Relaxed surfaces of Se3As4 (R-3m)

Miller indices refer to the conventional cell with roughly a = 3.7 Å, c = 39.4 Å. A slab's termination, or an adsorbate's site, needn't be the most stable one. Unless it was free, the lattice is the bulk crystal's, which may come from another functional.

A (0001) slab with As2 beyond the crystal's formula (As6Se3), relaxed in r2SCAN+rVV10:
9
Lattice="3.7525 0 0 -1.8762 3.2497 0 0 0 28.3758" pbc="T T F"
As 0 0 6.864
As 0 2.166 8.18
Se 1.876 1.083 10.974
As 0 0 12.435
Se 0 2.166 14.188
As 1.876 1.083 15.941
Se 0 0 17.402
As 0 2.166 20.196
As 1.876 1.083 21.512

A (0001) slab with As2Se3 beyond the crystal's formula (As6Se6), relaxed in r2SCAN+rVV10:
12
Lattice="3.7525 0 0 -1.8762 3.2497 0 0 0 33.4883" pbc="T T F"
Se 0 0 6.959
As 0 2.166 8.406
Se 1.876 1.083 10.174
As 0 0 11.913
Se 0 2.166 13.384
As 1.876 1.083 16.091
As 0 0 17.397
Se 0 2.166 20.104
As 1.876 1.083 21.575
Se 0 0 23.314
As 0 2.166 25.082
Se 1.876 1.083 26.529
